Relaxed structures: Pm-3m TmTl(110) on F-43m LiAlSi(110)

4 cells of TmTl(110) on 3 of LiAlSi(110), with [001] along [1-1-2]; the film is strained by −2.4% and −2.4% in the plane and +2.6% along its normal. The learned potential PET-MAD placed the film on the substrate, for up to three pairs of terminations. DFT then relaxed up to 6 Å on each side of the interface, with the rest of the substrate held and the rest of the film rigid, and the same atoms of each slab alone.

The interface (33 Al, 33 Li, 33 Si, 20 Tl and 20 Tm atoms), relaxed in r2SCAN+rVV10:
139
Lattice="4.1781 5.9088 0 -8.3562 5.9088 0 0 0 48" pbc="T T F"
Li 0.003 0.161 6.53
Li -4.176 6.07 6.53
Li 0.002 6.07 6.53
Si -6.266 4.47 6.781
Si -2.087 4.47 6.781
Si 2.091 4.47 6.781
Al -4.177 3.345 7.318
Al 0.001 3.345 7.318
Al -4.177 9.253 7.318
Si 0.004 1.431 8.917
Al -6.263 5.857 8.886
Al -2.085 5.857 8.886
Al 2.093 5.857 8.886
Si -4.174 7.339 8.917
Si 0.004 7.339 8.917
Li -2.088 2.922 8.983
Li -6.266 8.831 8.983
Li -2.088 8.831 8.983
Li 0.001 0.005 11.02
Al -4.176 2.965 11.009
Al 0.002 2.965 11.009
Si -6.265 4.444 11.034
Si -2.087 4.444 11.034
Si 2.091 4.444 11.034
Li -4.177 5.914 11.02
Li 0.001 5.914 11.02
Al -4.176 8.874 11.009
Si 0 1.477 13.095
Li -2.089 2.954 13.095
Li 2.089 2.954 13.095
Al -6.267 5.909 13.095
Al -2.089 5.909 13.095
Al 2.089 5.909 13.095
Si -4.178 7.386 13.095
Si 0 7.386 13.095
Li -2.089 8.863 13.095
Li 0 0 15.184
Al -4.178 2.954 15.184
Al 0 2.954 15.184
Si -6.267 4.432 15.184
Si -2.089 4.432 15.184
Si 2.089 4.432 15.184
Li -4.178 5.909 15.184
Li 0 5.909 15.184
Al -4.178 8.863 15.184
Si 0 1.477 17.273
Li -2.089 2.954 17.273
Li 2.089 2.954 17.273
Al -6.267 5.909 17.273
Al -2.089 5.909 17.273
Al 2.089 5.909 17.273
Si -4.178 7.386 17.273
Si 0 7.386 17.273
Li -2.089 8.863 17.273
Li 0 0 19.362
Al -4.178 2.954 19.362
Al 0 2.954 19.362
Si -6.267 4.432 19.362
Si -2.089 4.432 19.362
Si 2.089 4.432 19.362
Li -4.178 5.909 19.362
Li 0 5.909 19.362
Al -4.178 8.863 19.362
Si 0 1.477 21.451
Li -2.089 2.954 21.451
Li 2.089 2.954 21.451
Al -6.267 5.909 21.451
Al -2.089 5.909 21.451
Al 2.089 5.909 21.451
Si -4.178 7.386 21.451
Si 0 7.386 21.451
Li -2.089 8.863 21.451
Li 0.01 0.013 23.543
Al -4.166 2.963 23.546
Si 2.089 4.443 23.482
Li -4.193 5.888 23.525
Li 0 5.898 23.523
Al -4.2 8.863 23.52
Al 0.002 2.946 23.555
Si -2.081 4.442 23.569
Si -2.102 10.321 23.567
Li 2.047 2.918 25.493
Al 2.137 5.927 25.523
Si -4.228 7.365 25.588
Si 0.046 7.383 25.603
Li -2.103 8.807 25.639
Si 0.005 1.479 25.685
Li -2.01 3.033 25.713
Al -6.319 5.852 25.681
Al -2.112 5.953 25.673
Si 2.095 4.417 27.451
Al -4.043 2.922 27.636
Li -4.341 6.01 27.643
Al -4.29 8.861 27.643
Li 0.149 5.906 27.721
Li -0.133 0.122 27.907
Al 0.04 3.002 27.883
Si -2.147 4.62 27.851
Si -2.036 10.108 27.862
Tm -2.11 7.563 29.555
Tm 2.146 4.433 30.147
Tl 1.138 7.412 30.097
Tm -4.146 4.455 30.192
Tl -5.122 7.426 30.193
Tl -3.121 10.644 30.36
Tl -0.992 4.646 30.482
Tm -0.006 1.667 30.768
Tl -2.978 6.268 32.788
Tl -1.021 9.04 32.887
Tm -6.061 6.165 33.046
Tm 0.129 6.188 32.957
Tm -4.107 9.166 32.95
Tm -2.122 3.272 33.068
Tl 1.113 3.236 33.178
Tl 3.191 6.109 33.171
Tm 0.047 1.724 35.757
Tm -4.131 4.679 35.757
Tl -0.998 4.679 35.757
Tm 2.136 4.679 35.757
Tl -5.176 7.633 35.757
Tm -2.042 7.633 35.757
Tl 1.091 7.633 35.757
Tl -3.087 10.587 35.757
Tm -2.041 3.2 38.498
Tl 1.095 3.201 38.525
Tm -6.219 6.154 38.498
Tl -3.083 6.156 38.525
Tm 0.048 6.154 38.498
Tl 3.184 6.156 38.525
Tm -4.13 9.109 38.498
Tl -0.994 9.11 38.525
Tm 0.047 1.71 41.299
Tm -4.131 4.665 41.299
Tm 2.136 4.665 41.299
Tm -2.042 7.619 41.299
Tl -0.994 4.664 41.383
Tl -5.172 7.618 41.383
Tl 1.095 7.618 41.383
Tl -3.083 10.572 41.383

The strained slab of Pm-3m TmTl(110) alone (20 Tl and 20 Tm atoms), relaxed in r2SCAN+rVV10:
40
Lattice="4.1781 5.9088 0 -8.3562 5.9088 0 0 0 25.6" pbc="T T F"
Tl -0.729 4.496 7.196
Tl -4.88 7.489 7.195
Tl 1.387 7.489 7.196
Tl -2.819 10.404 7.195
Tm 0.325 1.563 7.348
Tm -1.764 7.472 7.349
Tm -3.873 4.532 7.364
Tm 2.395 4.532 7.363
Tm -1.929 3.161 10.094
Tl 1.2 3.172 10.103
Tm -6.117 6.122 10.11
Tl -2.985 6.115 10.103
Tm 0.15 6.122 10.111
Tl 3.283 6.115 10.102
Tm -4.018 9.07 10.095
Tl -0.889 9.081 10.103
Tm 0.039 1.769 12.832
Tm -4.139 4.724 12.832
Tl -1.005 4.724 12.832
Tm 2.128 4.724 12.832
Tl -5.183 7.678 12.832
Tm -2.05 7.678 12.832
Tl 1.084 7.678 12.832
Tl -3.094 10.632 12.832
Tm -2.049 3.245 15.574
Tl 1.088 3.246 15.6
Tm -6.227 6.199 15.574
Tl -3.09 6.201 15.6
Tm 0.04 6.199 15.574
Tl 3.177 6.201 15.6
Tm -4.138 9.154 15.574
Tl -1.001 9.155 15.6
Tm 0.04 1.755 18.375
Tm -4.138 4.71 18.375
Tm 2.129 4.71 18.375
Tm -2.049 7.664 18.375
Tl -1.002 4.709 18.458
Tl -5.18 7.663 18.458
Tl 1.088 7.663 18.458
Tl -3.091 10.617 18.458
